Relaxed crystal structures

Fe8Co2Si (R-3m), relaxed in r2SCAN:
{"group": "R-3m", "cell": {"a": 3.98, "c": 27.235}, "sites": [["Si", "3a", 0, 0, 0], ["Fe", "6c", 0, 0, 0.0907], ["Fe", "6c", 0, 0, 0.1822], ["Fe", "6c", 0, 0, 0.2743], ["Co", "6c", 0, 0, 0.3632], ["Fe", "6c", 0, 0, 0.4538]]}

Mn2Fe3Co6Ge (Immm), relaxed in r2SCAN:
{"group": "Immm", "cell": {"a": 4.011, "b": 5.719, "c": 12.054}, "sites": [["Fe", "2a", 0, 0, 0], ["Mn", "4i", 0, 0, 0.3343], ["Fe", "4j", 0.5, 0, 0.1688], ["Co", "4h", 0, 0.2608, 0.5], ["Co", "8l", 0, 0.2446, 0.1667], ["Ge", "2d", 0.5, 0, 0.5]]}
